Relaxed structures from a DFT study of the aqueous equilibrium [WO2(OH)2(H2O)2] + C2H4O3 ⇌ [WO(C2H2O3)(OH)2(H2O)] + 2 H2O; ligand, in any protonation state: glycolate

They can include metastable forms and fragments. Learned potentials proposed many of the starting structures.

A dissolved species (2 C, 6 H, 7 O and 1 W atoms, singlet), relaxed in B3LYP-D4 in a continuum of water:
16
pbc="F F F"
W 0.093 -1.061 0.589
O 0.726 -0.456 -1.119
C 1.321 0.798 -1.338
C 1.47 1.484 0.014
O 0.96 0.768 0.989
O 1.998 2.574 0.17
H 2.313 0.681 -1.805
H 0.694 1.426 -1.994
O -1.068 -2.359 -0.159
O 1.347 -2.122 1.076
O -1.69 0.401 -0.021
O -0.721 -0.782 2.28
H -1.883 -2.103 -0.623
H -1.857 0.481 -0.975
H -2.554 0.218 0.384
H -1.148 0.052 2.534

A dissolved species (2 C, 6 H, 7 O and 1 W atoms, singlet), relaxed in B3LYP-D4 in a continuum of water:
16
pbc="F F F"
W -1.122 -0.907 0.365
O -0.363 1.147 -0.287
C 0.576 1.21 -1.364
C 0.733 -0.195 -1.915
O 0.095 -1.123 -1.243
O 1.409 -0.429 -2.903
H 1.553 1.569 -1.008
H 0.206 1.876 -2.157
O -1.037 -2.553 0.898
O -2.62 -0.796 -0.49
O -1.651 0.088 1.91
O 1.005 -0.727 1.367
H 1.313 0.159 1.621
H 1.132 -1.288 2.15
H -0.189 1.818 0.395
H -1.04 0.151 2.662

A dissolved species (2 C, 8 H, 8 O and 1 W atoms, singlet), relaxed in B3LYP-D4 in a continuum of water:
19
pbc="F F F"
W 0.21 1.469 -1.131
O -0.346 -1.503 0.963
C -0.049 -0.858 2.196
C 0.305 0.61 2.018
O 0.279 1.126 0.826
O 0.597 1.269 3.009
H -0.914 -0.902 2.879
H 0.807 -1.341 2.695
O -0.864 2.827 -1.084
O 1.79 2.165 -1.273
O -0.11 0.964 -2.953
O -1.634 0.082 -0.803
O 1.231 -0.626 -1.039
H -0.574 -2.431 1.132
H 0.578 0.475 -3.433
H -1.943 -0.355 -1.612
H -1.405 -0.636 -0.164
H 0.784 -1.193 -0.364
H 1.258 -1.142 -1.861

A dissolved species (2 C, 4 H, 6 O and 1 W atoms, singlet), relaxed in B3LYP-D4 in a continuum of water:
13
pbc="F F F"
W 0.192 -1.74 -0.098
O 1.442 -0.28 -0.135
C 1.163 1.092 -0.237
C -0.316 1.286 -0.04
O -0.754 2.514 -0.03
O -1.033 0.292 0.09
H 1.721 1.664 0.524
H 1.439 1.483 -1.233
O -0.538 -1.964 -1.652
O -1.038 -2.173 1.287
O 1.326 -3.035 0.094
H -1.726 2.545 0.082
H -1.877 -1.686 1.348

A dissolved species with 12 outer waters (2 C, 30 H, 19 O and 1 W atoms, singlet), relaxed in B3LYP-D4 in a continuum of water:
52
pbc="F F F"
W 1.269 0.077 1.238
O 2.513 0.506 -0.208
C 2.788 1.826 -0.598
C 2.2 2.752 0.453
O 1.603 2.117 1.415
O 2.268 3.982 0.4
H 3.875 1.997 -0.672
H 2.332 2.061 -1.575
O 0.729 -1.528 0.441
O 2.377 -0.557 2.393
O -0.152 0.981 -0.416
O -0.174 0.461 2.362
H 0.22 -1.549 -0.43
H -0.32 0.323 -1.124
H -1.051 1.323 -0.17
H -0.695 1.347 2.413
O 0.137 4.843 2.079
H -0.304 5.598 1.661
H 0.897 4.632 1.494
O -2.197 -1.588 2.434
H -1.429 -0.984 2.394
H -1.944 -2.389 1.926
O -2.896 -2.524 -1.24
H -2.568 -3.131 -0.527
H -3.388 -3.078 -1.864
O 0.847 -4.291 0.457
H 1.103 -4.29 -0.497
H 0.975 -3.351 0.701
O 1.665 -3.965 -2.175
H 2.025 -3.045 -2.183
H 0.907 -3.94 -2.78
O -1.817 -3.894 0.842
H -2.246 -4.691 1.187
H -0.871 -4.146 0.669
O -1.504 2.644 2.454
H -2.024 2.517 1.627
H -0.922 3.426 2.288
O 3.56 5.197 -1.769
H 3.094 4.761 -1.022
H 2.946 5.121 -2.515
O -0.561 -1.345 -1.829
H -1.442 -1.798 -1.75
H -0.089 -1.765 -2.564
O -2.664 1.817 0.124
H -3.176 0.963 0.22
H -3.106 2.328 -0.57
O 2.803 -1.435 -2.219
H 2.603 -0.96 -3.039
H 2.663 -0.773 -1.506
O -3.871 -0.539 0.513
H -3.658 -1.168 -0.21
H -3.329 -0.879 1.268

A dissolved species with 12 outer waters (2 C, 30 H, 19 O and 1 W atoms, singlet), relaxed in B3LYP-D4 in a continuum of water:
52
pbc="F F F"
W 1.121 0.058 0.088
O 1.802 0.765 -1.592
C 2.204 2.104 -1.748
C 2.251 2.741 -0.369
O 1.93 1.913 0.582
O 2.545 3.919 -0.174
H 3.204 2.157 -2.212
H 1.494 2.662 -2.38
O 0.029 -1.238 -0.682
O 2.468 -0.958 0.508
O -0.567 1.473 -0.543
O 0.345 0.249 1.776
H -0.967 -1.217 -0.932
H -0.982 1.263 -1.426
H -1.32 1.648 0.078
H 0.024 1.131 2.203
O -3.413 -0.677 1.234
H -4.278 -0.969 1.559
H -2.73 -1.159 1.779
O -2.465 -1.419 -1.219
H -2.529 -2.407 -1.228
H -2.913 -1.141 -0.381
O -1.729 0.749 -2.861
H -0.941 0.404 -3.345
H -2.14 -0.047 -2.466
O -2.419 -4.159 -0.941
H -2.194 -4.677 -1.729
H -1.62 -4.197 -0.372
O 1.044 4.568 2.156
H 0.557 5.383 1.96
H 1.606 4.411 1.365
O -1.382 -1.847 2.551
H -0.741 -1.122 2.391
H -1.044 -2.576 1.981
O 5.012 0.025 -0.435
H 4.155 -0.321 -0.118
H 4.78 0.848 -0.892
O -0.543 2.407 2.806
H -1.375 2.439 2.283
H -0.006 3.19 2.528
O -2.662 1.923 1.114
H -3.045 1.013 1.206
H -3.368 2.483 0.758
O 0.655 -0.14 -3.956
H 1.138 0.078 -3.128
H 0.694 -1.106 -4.021
O -0.227 -3.633 0.718
H 0.662 -3.832 1.091
H -0.059 -2.839 0.167
O 2.376 -3.551 1.69
H 3.056 -4.108 1.281
H 2.507 -2.664 1.296

A dissolved species with 12 outer waters (2 C, 30 H, 19 O and 1 W atoms, singlet), relaxed in B3LYP-D4 in a continuum of water:
52
pbc="F F F"
W -0.63 -2.202 -1.529
O -0.598 0.073 -1.514
C 0.03 0.711 -2.617
C 0.716 -0.337 -3.47
O 0.539 -1.57 -3.088
O 1.372 -0.038 -4.464
H 0.772 1.446 -2.276
H -0.718 1.225 -3.242
O -0.151 -3.866 -1.641
O -2.151 -2.139 -2.376
O -1.299 -2.028 0.245
O 1.365 -1.798 -0.509
H 1.81 -0.902 -0.584
H 1.303 -1.97 0.464
H -0.387 0.557 -0.654
H -0.662 -2.133 1.016
O -4.041 -0.128 -1.684
H -3.431 -0.813 -2.026
H -3.776 -0.036 -0.743
O 0.6 -2.109 2.058
H 0.704 -2.825 2.73
H 0.485 -1.249 2.537
O -2.912 0.087 0.904
H -2.339 0.851 0.73
H -2.336 -0.686 0.684
O 2.554 0.556 -0.354
H 2.946 1.082 -1.092
H 1.777 1.063 -0.037
O 0.059 0.343 3.044
H 0.605 0.789 3.734
H -0.867 0.299 3.389
O 3.809 2.001 -2.325
H 3.288 2.27 -3.122
H 4.177 2.826 -1.972
O 0.87 -4.178 3.839
H 1.794 -4.357 4.077
H 0.426 -4.026 4.688
O -2.606 0.174 3.658
H -2.863 -0.673 4.053
H -2.839 0.093 2.701
O 2.349 2.536 -4.598
H 1.912 1.653 -4.631
H 1.627 3.168 -4.459
O 0.072 1.43 0.598
H 0.045 1.064 1.526
H -0.265 2.337 0.645
O -3.222 2.347 -2.605
H -2.375 2.507 -2.163
H -3.493 1.448 -2.297
O 1.614 1.576 4.953
H 2.438 1.09 5.118
H 1.905 2.461 4.679

A dissolved species with 12 outer waters (2 C, 30 H, 19 O and 1 W atoms, singlet), relaxed in B3LYP-D4 in a continuum of water:
52
pbc="F F F"
W 0.984 -1.468 -1.113
O 1.778 0.452 -1.821
C 3.12 0.53 -2.266
C 3.657 -0.885 -2.373
O 2.833 -1.811 -1.958
O 4.774 -1.124 -2.815
H 3.744 1.094 -1.553
H 3.181 1.015 -3.253
O 0.962 -3.022 -0.297
O 0.049 -1.737 -2.559
O -0.239 -0.432 -0.165
O 2.47 -0.812 0.537
H 2.21 -0.162 1.24
H 2.849 -1.599 0.997
H 1.36 1.376 -1.552
H -0.336 -0.381 0.838
O 3.232 -3.293 1.39
H 3.002 -3.541 2.298
H 2.441 -3.519 0.859
O -1.9 2.034 1.386
H -1.963 1.964 0.403
H -1.657 1.145 1.703
O 0.716 2.645 -1.254
H 0.801 2.865 -0.296
H -0.256 2.469 -1.374
O 1.815 0.912 2.512
H 1.473 1.789 2.201
H 2.482 1.096 3.19
O -3.635 -0.904 -0.02
H -3.374 -1.75 0.422
H -3.278 -0.203 0.545
O -0.405 -3.1 2.136
H -0.064 -3.774 2.743
H 0.154 -3.154 1.328
O -0.596 -0.374 2.415
H -0.524 -1.351 2.521
H 0.271 0 2.69
O -2.959 -3.299 1.117
H -3.565 -3.548 1.831
H -2.066 -3.272 1.535
O -2.51 -0.379 -2.477
H -1.664 -0.862 -2.554
H -2.9 -0.677 -1.62
O 0.603 3.086 1.469
H 0.646 3.975 1.854
H -0.35 2.805 1.517
O -1.92 2.079 -1.394
H -2.515 2.753 -1.798
H -2.119 1.222 -1.849
O -3.574 3.992 -2.53
H -3.069 4.735 -2.898
H -4.171 4.402 -1.885
